Relaxed structures from a DFT study of interstitial K at the intrinsic stacking fault on (111) in Si (Fd-3m)

They can include metastable forms, forms that only their symmetry keeps from distorting, and reference structures, such as a clean host or a free molecule. Many lattices were held, and may come from another functional. Learned potentials proposed many of the starting structures, and made any amorphous part.

A periodic cell with the fault and a point defect at one site (1 K and 192 Si atoms, charge +1), relaxed in r2SCAN:
193
Lattice="11.54 -6.6626 0 0 13.3252 0 0 0 25.1684" pbc="T T T"
Si 9.615 -3.33 2.333
Si 0.006 0.004 2.327
Si 3.847 0.001 2.336
Si 7.688 0.004 2.327
Si 11.539 0.001 2.333
Si 1.924 3.331 2.336
Si 5.77 3.331 2.336
Si 9.619 3.333 2.333
Si 3.847 6.656 2.327
Si 7.696 6.664 2.333
Si 1.924 9.992 2.333
Si 5.77 9.992 2.333
Si 7.694 -4.441 3.116
Si 1.924 -1.111 3.113
Si 5.77 -1.111 3.112
Si 9.609 -1.105 3.104
Si 0 2.223 3.113
Si 3.847 2.222 3.121
Si 7.695 2.223 3.113
Si 1.923 5.553 3.113
Si 5.772 5.553 3.113
Si 9.625 5.557 3.104
Si 0.001 8.884 3.116
Si 3.847 8.875 3.104
Si 7.693 -4.441 5.47
Si 11.535 -4.44 5.466
Si 5.771 -1.115 5.466
Si 9.599 -1.1 5.453
Si 3.846 2.221 5.477
Si 7.698 2.223 5.466
Si 1.919 5.556 5.466
Si 5.773 5.556 5.466
Si 9.633 5.562 5.453
Si 0 8.884 5.47
Si 3.846 8.864 5.453
Si 1.922 12.211 5.466
Si 11.521 -2.209 6.218
Si 1.918 1.109 6.246
Si 5.774 1.108 6.246
Si 3.846 4.448 6.247
Si 7.712 4.453 6.218
Si 3.846 11.083 6.217
Si 9.616 -5.549 6.255
Si 7.691 -2.222 6.255
Si 9.617 1.114 6.255
Si 1.92 7.773 6.254
Si 5.773 7.773 6.255
Si 0.002 11.103 6.255
Si 9.619 -5.539 8.609
Si 7.678 -2.223 8.609
Si 11.436 -2.161 8.559
Si 1.889 1.092 8.595
Si 5.8 1.091 8.595
Si 9.61 1.123 8.609
Si 3.844 4.479 8.595
Si 7.792 4.5 8.56
Si 1.913 7.763 8.609
Si 5.777 7.762 8.609
Si 3.845 10.986 8.559
Si 0.011 11.102 8.609
Si 3.845 -0.17 9.349
Si 1.775 3.416 9.349
Si 5.913 3.415 9.35
Si 9.588 -3.328 9.41
Si 7.708 -0.009 9.411
Si 11.523 0.023 9.41
Si 9.642 3.334 9.41
Si 3.845 6.681 9.411
Si 7.708 6.684 9.41
Si 11.522 6.654 9.411
Si 1.911 9.97 9.41
Si 5.78 9.969 9.41
K 3.844 2.22 10.598
Si 9.588 -3.328 11.782
Si 3.844 -0.171 11.839
Si 7.707 -0.009 11.784
Si 11.522 0.023 11.782
Si 9.642 3.334 11.782
Si 1.773 3.418 11.838
Si 5.916 3.418 11.839
Si 3.845 6.682 11.783
Si 7.707 6.685 11.782
Si 11.522 6.654 11.784
Si 1.91 9.969 11.782
Si 5.78 9.969 11.782
Si 9.618 -5.538 12.588
Si 7.677 -2.224 12.588
Si 11.435 -2.161 12.635
Si 1.889 1.093 12.598
Si 5.799 1.092 12.599
Si 9.61 1.124 12.588
Si 3.844 4.48 12.598
Si 7.794 4.501 12.636
Si 1.911 7.763 12.588
Si 5.778 7.763 12.588
Si 3.845 10.986 12.635
Si 0.012 11.101 12.588
Si 9.617 -5.548 14.96
Si 7.687 -2.222 14.96
Si 11.519 -2.21 14.994
Si 1.916 1.106 14.965
Si 5.775 1.106 14.965
Si 9.614 1.114 14.96
Si 3.845 4.448 14.965
Si 7.711 4.452 14.994
Si 1.919 7.769 14.96
Si 5.772 7.769 14.961
Si 0.003 11.103 14.96
Si 3.845 11.082 14.994
Si 3.845 -0.005 15.74
Si 1.918 3.333 15.74
Si 5.773 3.333 15.741
Si 9.604 -3.334 15.761
Si 7.696 -0.003 15.75
Si 11.535 0.011 15.761
Si 9.627 3.329 15.761
Si 3.845 6.667 15.75
Si 7.696 6.673 15.761
Si 11.535 6.66 15.75
Si 1.915 9.984 15.761
Si 5.776 9.984 15.761
Si 9.611 -3.333 18.11
Si 3.846 -0.003 18.095
Si 7.694 -0.002 18.102
Si 11.538 0.003 18.11
Si 1.921 3.331 18.095
Si 5.771 3.331 18.095
Si 9.621 3.329 18.11
Si 3.846 6.663 18.102
Si 7.694 6.666 18.11
Si 11.538 6.661 18.102
Si 1.919 9.989 18.11
Si 5.773 9.989 18.11
Si 7.693 -4.443 18.896
Si 5.769 -1.112 18.88
Si 9.616 -1.111 18.886
Si -0.001 2.22 18.88
Si 3.846 2.22 18.873
Si 7.693 2.22 18.88
Si 1.923 5.551 18.88
Si 5.77 5.551 18.88
Si 9.616 5.551 18.886
Si -0.001 8.883 18.896
Si 3.846 8.882 18.886
Si 1.923 12.214 18.88
Si 7.693 -4.442 21.245
Si 1.924 -1.111 21.234
Si 5.769 -1.111 21.234
Si 9.617 -1.111 21.238
Si 0.001 2.22 21.234
Si 3.847 2.22 21.227
Si 7.693 2.221 21.234
Si 1.924 5.55 21.234
Si 5.77 5.551 21.234
Si 9.617 5.552 21.238
Si 0 8.883 21.245
Si 3.847 8.883 21.238
Si 9.619 -5.553 22.018
Si 3.847 -2.221 22.016
Si 7.693 -2.22 22.018
Si 1.925 1.111 22.012
Si 5.768 1.111 22.012
Si 9.615 1.11 22.017
Si 0.001 4.441 22.016
Si 3.847 4.439 22.012
Si 7.693 4.441 22.016
Si 1.924 7.771 22.018
Si 5.77 7.771 22.018
Si 0.001 11.105 22.018
Si 9.618 -5.552 24.37
Si 3.847 -2.22 24.37
Si 7.693 -2.22 24.369
Si 1.926 1.112 24.365
Si 5.768 1.112 24.365
Si 9.616 1.111 24.369
Si 0.001 4.441 24.37
Si 3.847 4.439 24.365
Si 7.693 4.441 24.37
Si 1.924 7.772 24.369
Si 5.77 7.772 24.369
Si 0.002 11.105 24.37
Si 5.771 -3.332 25.149
Si 9.617 -3.331 25.149
Si 0.004 0.002 25.145
Si 3.847 0.001 25.15
Si 7.69 0.002 25.145
Si 1.925 3.331 25.15
Si 5.77 3.331 25.15
Si 9.618 3.332 25.149
Si 0 6.663 25.149
Si 3.848 6.658 25.145
Si 7.695 6.663 25.149
Si 1.924 9.993 25.149

A periodic cell with the fault and a point defect at one site (1 K and 192 Si atoms, charge +1), relaxed in r2SCAN:
193
Lattice="11.54 -6.6626 0 0 13.3252 0 0 0 25.1684" pbc="T T T"
Si 9.608 -3.327 2.318
Si 3.845 -0.033 2.294
Si 7.696 -0.003 2.325
Si 11.531 0.004 2.317
Si 1.893 3.348 2.294
Si 5.797 3.348 2.294
Si 9.622 3.335 2.318
Si 3.845 6.668 2.325
Si 7.699 6.666 2.318
Si 11.535 6.66 2.325
Si 1.922 9.986 2.318
Si 5.769 9.986 2.318
Si 3.845 2.221 2.946
Si 7.692 -4.442 3.11
Si 11.527 -4.441 3.097
Si 5.774 -1.122 3.097
Si 9.617 -1.112 3.113
Si 7.704 2.221 3.097
Si 11.539 2.221 3.11
Si 1.915 5.563 3.096
Si 5.775 5.563 3.096
Si 9.614 5.551 3.113
Si 3.845 8.886 3.113
Si 1.917 12.204 3.097
Si 3.845 2.221 5.246
Si 11.497 -4.437 5.449
Si 5.785 -1.149 5.449
Si 7.733 2.226 5.449
Si 1.896 5.586 5.448
Si 5.794 5.586 5.449
Si 1.906 12.176 5.449
Si 7.692 -4.442 5.467
Si 9.623 -1.115 5.469
Si 11.538 2.221 5.467
Si 9.607 5.547 5.469
Si 3.845 8.892 5.469
Si 1.841 1.063 6.193
Si 5.851 1.062 6.194
Si 3.845 4.538 6.193
Si 3.845 -2.216 6.263
Si 7.709 -2.232 6.259
Si 9.633 1.101 6.259
Si 0.003 4.439 6.263
Si 7.688 4.439 6.264
Si 11.522 4.431 6.259
Si 1.921 7.794 6.259
Si 5.77 7.794 6.259
Si 9.598 7.763 6.259
K 3.848 2.222 7.834
Si 7.708 -2.254 8.615
Si 11.503 -2.201 8.622
Si 9.651 1.112 8.615
Si 11.522 4.409 8.615
Si 7.727 4.461 8.622
Si 1.902 7.803 8.615
Si 5.789 7.802 8.615
Si 9.58 7.774 8.615
Si 3.846 11.063 8.622
Si 1.734 1.001 8.691
Si 5.958 0.999 8.694
Si 3.844 4.66 8.693
Si 5.784 -3.324 9.426
Si 9.615 -3.349 9.425
Si 9.616 3.314 9.425
Si 0.013 6.671 9.425
Si 7.678 6.671 9.425
Si 1.907 10.001 9.425
Si 3.846 -0.09 9.478
Si 7.83 -0.08 9.473
Si 1.845 3.376 9.478
Si 5.846 3.375 9.48
Si 11.403 6.584 9.472
Si 3.845 6.821 9.472
Si 5.773 -3.33 11.798
Si 9.617 -3.335 11.798
Si 3.847 -0.02 11.83
Si 7.715 -0.013 11.83
Si 1.906 3.341 11.83
Si 5.787 3.341 11.831
Si 9.616 3.328 11.798
Si 0.003 6.664 11.798
Si 3.847 6.688 11.83
Si 7.69 6.664 11.798
Si 11.519 6.65 11.829
Si 1.92 9.996 11.798
Si 7.696 -2.233 12.602
Si 11.526 -2.213 12.606
Si 1.916 1.106 12.585
Si 5.777 1.105 12.585
Si 9.628 1.114 12.602
Si 3.846 4.45 12.585
Si 7.707 4.45 12.607
Si 11.537 4.43 12.602
Si 1.914 7.781 12.602
Si 5.778 7.781 12.602
Si 9.605 7.776 12.602
Si 3.846 11.088 12.606
Si 9.613 -5.55 14.969
Si 7.694 -2.225 14.969
Si 11.534 -2.217 14.972
Si 1.921 1.109 14.957
Si 5.773 1.109 14.957
Si 9.621 1.113 14.969
Si 3.847 4.444 14.957
Si 7.7 4.446 14.972
Si 1.92 7.775 14.969
Si 5.774 7.775 14.969
Si 0 11.101 14.969
Si 3.847 11.097 14.972
Si -0.001 0 15.743
Si 3.847 -0.001 15.74
Si 7.695 -0.001 15.743
Si 1.923 3.332 15.74
Si 5.772 3.332 15.74
Si 3.847 6.664 15.743
Si 5.772 -3.332 15.755
Si 9.616 -3.332 15.755
Si 9.619 3.331 15.755
Si 0 6.665 15.755
Si 7.694 6.665 15.755
Si 1.922 9.993 15.755
Si 5.771 -3.332 18.102
Si 9.616 -3.331 18.102
Si 0.001 0.001 18.093
Si 3.847 0.001 18.092
Si 7.692 0.001 18.093
Si 1.924 3.331 18.092
Si 5.769 3.331 18.092
Si 9.618 3.331 18.103
Si 0 6.663 18.102
Si 3.847 6.661 18.093
Si 7.694 6.664 18.103
Si 1.923 9.993 18.102
Si 7.694 -4.441 18.881
Si 1.924 -1.109 18.873
Si 5.77 -1.109 18.873
Si 9.614 -1.109 18.874
Si 0.002 2.221 18.873
Si 3.847 2.221 18.873
Si 7.692 2.221 18.873
Si 1.925 5.551 18.873
Si 5.77 5.551 18.873
Si 9.62 5.554 18.874
Si 0.001 8.884 18.881
Si 3.847 8.88 18.874
Si 7.693 -4.441 21.231
Si 1.924 -1.11 21.224
Si 5.769 -1.11 21.224
Si 9.612 -1.108 21.223
Si 0 2.221 21.224
Si 3.846 2.221 21.227
Si 7.692 2.222 21.224
Si 1.923 5.551 21.224
Si 5.77 5.551 21.224
Si 9.621 5.555 21.224
Si 0 8.883 21.231
Si 3.847 8.879 21.223
Si 9.619 -5.551 22.005
Si 7.691 -2.219 22.005
Si 11.536 -2.218 21.996
Si 1.923 1.11 22.005
Si 5.77 1.11 22.005
Si 9.615 1.112 22.005
Si 3.847 4.442 22.005
Si 7.698 4.445 21.997
Si 1.924 7.771 22.005
Si 5.77 7.771 22.005
Si 0.002 11.106 22.005
Si 3.847 11.099 21.996
Si 11.529 -2.215 24.345
Si 7.703 4.448 24.345
Si 3.846 11.093 24.345
Si 9.618 -5.55 24.356
Si 7.69 -2.22 24.356
Si 1.92 1.109 24.356
Si 5.771 1.109 24.356
Si 9.613 1.113 24.356
Si 3.846 4.445 24.356
Si 1.922 7.77 24.356
Si 5.77 7.77 24.356
Si 0.002 11.105 24.356
Si 9.612 -3.329 25.134
Si 3.846 -0.014 25.116
Si 7.694 -0.001 25.14
Si 11.535 0.002 25.134
Si 1.911 3.338 25.116
Si 5.781 3.338 25.116
Si 9.619 3.334 25.134
Si 3.846 6.664 25.14
Si 7.696 6.665 25.134
Si 11.538 6.662 25.14
Si 1.923 9.99 25.134
Si 5.769 9.99 25.134

A periodic cell with the fault and a point defect at one site (1 K and 192 Si atoms, charge +1), relaxed in r2SCAN:
193
Lattice="11.54 -6.6626 0 0 13.3252 0 0 0 25.1684" pbc="T T T"
Si 5.775 -3.335 2.319
Si 9.608 -3.331 2.306
Si 3.855 -0.016 2.306
Si 7.681 0.007 2.3
Si 11.535 0.006 2.306
Si 1.928 3.328 2.325
Si 5.788 3.332 2.306
Si 9.621 3.328 2.319
Si 3.861 6.669 2.306
Si 7.715 6.669 2.3
Si 1.928 9.971 2.3
Si 0.001 13.309 2.306
Si 11.529 -4.454 3.067
Si 7.696 -4.443 3.105
Si 5.774 -1.117 3.105
Si 9.601 -1.102 3.065
Si 3.867 2.209 3.067
Si 7.7 2.22 3.105
Si 9.622 5.546 3.105
Si 1.928 5.567 3.068
Si 5.795 5.56 3.065
Si 0.002 8.881 3.104
Si 3.854 8.881 3.105
Si 1.928 12.188 3.065
Si 11.469 -4.49 5.403
Si 9.488 -1.036 5.409
Si 3.929 2.174 5.403
Si 1.929 5.637 5.404
Si 5.91 5.626 5.409
Si 1.929 12.056 5.408
Si 7.699 -4.43 5.461
Si 5.762 -1.121 5.461
Si 7.699 2.233 5.461
Si 11.532 2.21 5.461
Si 9.636 5.541 5.461
Si 3.866 8.873 5.461
Si 11.361 -2.118 6.182
Si 1.929 0.894 6.181
Si 4.036 4.546 6.182
Si 7.664 -2.226 6.265
Si 5.809 1.088 6.261
Si 9.607 1.138 6.265
Si 7.734 4.437 6.265
Si 11.527 4.409 6.265
Si 1.929 7.809 6.261
Si 5.791 7.801 6.265
Si 9.588 7.75 6.261
Si 3.871 11.072 6.265
K 1.929 3.327 7.06
Si 9.627 -5.552 8.62
Si 7.681 -2.214 8.62
Si 5.77 1.111 8.62
Si 9.604 1.118 8.62
Si 7.717 4.449 8.62
Si 1.929 7.764 8.62
Si 5.793 7.781 8.62
Si 0.005 11.08 8.62
Si 3.852 11.081 8.62
Si 11.461 -2.175 8.684
Si 1.929 1.009 8.684
Si 3.937 4.488 8.685
Si 5.776 -3.334 9.415
Si 9.58 -3.337 9.436
Si 3.876 -0.038 9.437
Si 7.691 0.002 9.416
Si 11.527 0.035 9.437
Si 5.818 3.326 9.437
Si 9.622 3.328 9.415
Si 11.522 6.624 9.437
Si 3.871 6.698 9.437
Si 7.707 6.664 9.416
Si 1.929 9.982 9.416
Si 1.929 3.329 9.646
Si 5.775 -3.334 11.787
Si 9.612 -3.339 11.805
Si 3.862 -0.009 11.805
Si 7.7 -0.003 11.789
Si 5.786 3.324 11.805
Si 9.622 3.329 11.787
Si 0.004 6.672 11.805
Si 3.853 6.672 11.805
Si 7.697 6.659 11.789
Si 11.536 6.653 11.805
Si 1.929 9.993 11.789
Si 1.929 3.329 11.953
Si 7.692 -2.221 12.586
Si 11.517 -2.207 12.614
Si 1.928 1.075 12.614
Si 5.781 1.104 12.592
Si 9.617 1.112 12.586
Si 7.704 4.441 12.586
Si 3.88 4.455 12.614
Si 1.928 7.777 12.592
Si 5.78 7.774 12.586
Si 9.616 7.767 12.592
Si 0.004 11.095 12.586
Si 3.853 11.095 12.586
Si 9.621 -5.555 14.961
Si 7.695 -2.221 14.956
Si 11.534 -2.217 14.977
Si 1.928 1.095 14.978
Si 5.775 1.108 14.961
Si 9.618 1.11 14.956
Si 3.862 4.446 14.977
Si 7.701 4.441 14.956
Si 1.928 7.771 14.961
Si 5.778 7.773 14.956
Si 0.004 11.098 14.956
Si 3.851 11.098 14.956
Si 5.775 -3.334 15.741
Si 9.614 -3.335 15.747
Si 3.856 -0.009 15.747
Si 7.698 -0.002 15.743
Si 1.928 3.329 15.738
Si 5.783 3.328 15.747
Si 9.621 3.329 15.741
Si 0.002 6.667 15.747
Si 3.855 6.668 15.747
Si 7.698 6.66 15.743
Si 1.928 9.992 15.742
Si 0 13.317 15.747
Si 5.773 -3.334 18.091
Si 9.617 -3.335 18.095
Si 3.852 -0.005 18.095
Si 7.698 -0.003 18.093
Si 1.927 3.329 18.088
Si 5.776 3.328 18.095
Si 9.62 3.329 18.091
Si 0.003 6.663 18.095
Si 3.851 6.663 18.095
Si 7.696 6.66 18.092
Si 1.927 9.992 18.092
Si 0.001 13.321 18.095
Si 1.927 -1.113 18.872
Si 5.775 -1.114 18.871
Si 9.62 -1.113 18.872
Si 0.004 2.219 18.867
Si 3.85 2.219 18.867
Si 7.699 2.218 18.871
Si 1.927 5.549 18.867
Si 5.773 5.55 18.872
Si 9.619 5.549 18.871
Si 0.003 8.883 18.871
Si 3.85 8.883 18.871
Si 7.695 8.88 18.871
Si 7.697 -4.444 21.22
Si 1.927 -1.113 21.223
Si 5.773 -1.114 21.221
Si 9.62 -1.113 21.223
Si 0.005 2.219 21.218
Si 3.848 2.219 21.218
Si 7.697 2.219 21.22
Si 1.927 5.547 21.218
Si 5.773 5.549 21.223
Si 9.62 5.549 21.22
Si 0.003 8.88 21.22
Si 3.85 8.88 21.22
Si 9.623 -5.553 21.994
Si 7.695 -2.223 21.999
Si 1.927 1.108 22.001
Si 5.771 1.109 21.994
Si 9.619 1.109 21.999
Si 0.004 4.439 22.001
Si 3.849 4.439 22.001
Si 7.698 4.44 21.999
Si 1.927 7.767 21.994
Si 5.775 7.771 21.999
Si 0.003 11.1 21.999
Si 3.85 11.1 21.999
Si 9.626 -5.552 24.343
Si 7.693 -2.222 24.349
Si 5.768 1.11 24.344
Si 9.616 1.11 24.349
Si 7.702 4.441 24.349
Si 1.927 7.763 24.343
Si 5.778 7.772 24.349
Si 0.004 11.096 24.348
Si 3.85 11.096 24.349
Si 1.927 1.108 24.353
Si 0.004 4.439 24.354
Si 3.85 4.439 24.353
Si 5.774 -3.334 25.134
Si 9.616 -3.331 25.124
Si 3.85 -0.009 25.124
Si 7.688 0.002 25.12
Si 11.539 -0.001 25.124
Si 1.927 3.328 25.138
Si 5.778 3.332 25.124
Si 9.621 3.328 25.134
Si 3.856 6.662 25.124
Si 7.706 6.665 25.12
Si 1.927 9.981 25.12
Si 0.004 13.317 25.124
